Trigonal BaAl2V2O8 from first principles

This crystal was modelled from BaAl2Ti2O8 (P-3; itself a constructed crystal) by replacing Ti by Zr, then replacing Zr by V.

r2SCAN: meta-GGA DFT (VASP), gave the structure
SevenNet-l3i5: machine-learned potential, relaxed for itself

Computing times, on virtual CPUs of a shared Intel Xeon server
Method | k-points | One run
r2SCAN (VASP) | 5×5×3 | not given
r2SCAN (GPAW) | 5×5×3 | 13 min on 8 CPUs
SCAN (VASP) | 5×5×3 | not given
revPBE0 (VASP) | 3×3×2 | not given
HSE06 (VASP) | 3×3×2 | not given
SevenNet-l3i5 | n/a | under 1 s on 1 CPU
One run is the wall time to compute the 13-atom cell from scratch, at fixed geometry with those k-points, plus any analysis of its bands, orbitals and charges, which differs between methods.

r2SCAN often misses the gap of magnetic compounds like this one. Bulk BaAl2V2O8 was computed with parallel spins. At its relaxed geometry under PBEsol, one antiparallel start ends about 25 meV per magnetic atom higher, and no other order was tried.

data_BaAl2V2O8
_symmetry_space_group_name_H-M 'P-3'
_symmetry_Int_Tables_number 147
_cell_length_a 5.509
_cell_length_b 5.509
_cell_length_c 7.944
_cell_angle_alpha 90
_cell_angle_beta 90
_cell_angle_gamma 120
loop_
_atom_site_label
_atom_site_fract_x
_atom_site_fract_y
_atom_site_fract_z
O1 0.3333 0.6667 0.4994
O2 0.0047 0.4126 0.2015
Al1 0.3333 0.6667 0.2812
V1 0.6667 0.3333 0.2826
Ba1 0 0 0

Ba has 6 O at 2.77 Å; Al has 4 O at 1.73 to 1.76 Å; V has 4 O at 1.73 to 1.81 Å.

At 0 K, SevenNet-l3i5 finds no imaginary vibration in a supercell of 52 atoms.

Property | Method and value
Formation energy (eV/atom) | r2SCAN gives −2.968
Spin moment per atom (μB) | r2SCAN gives 0.15
Volume per atom (Å³) | r2SCAN gives 16.06, SevenNet-l3i5 gives 16.72
Bulk modulus (GPa) | SevenNet-l3i5 gives 71

It has no band gap in r2SCAN. PBEsol+DMFT in the program w2dynamics has no result, as its Monte Carlo chains stayed in different states.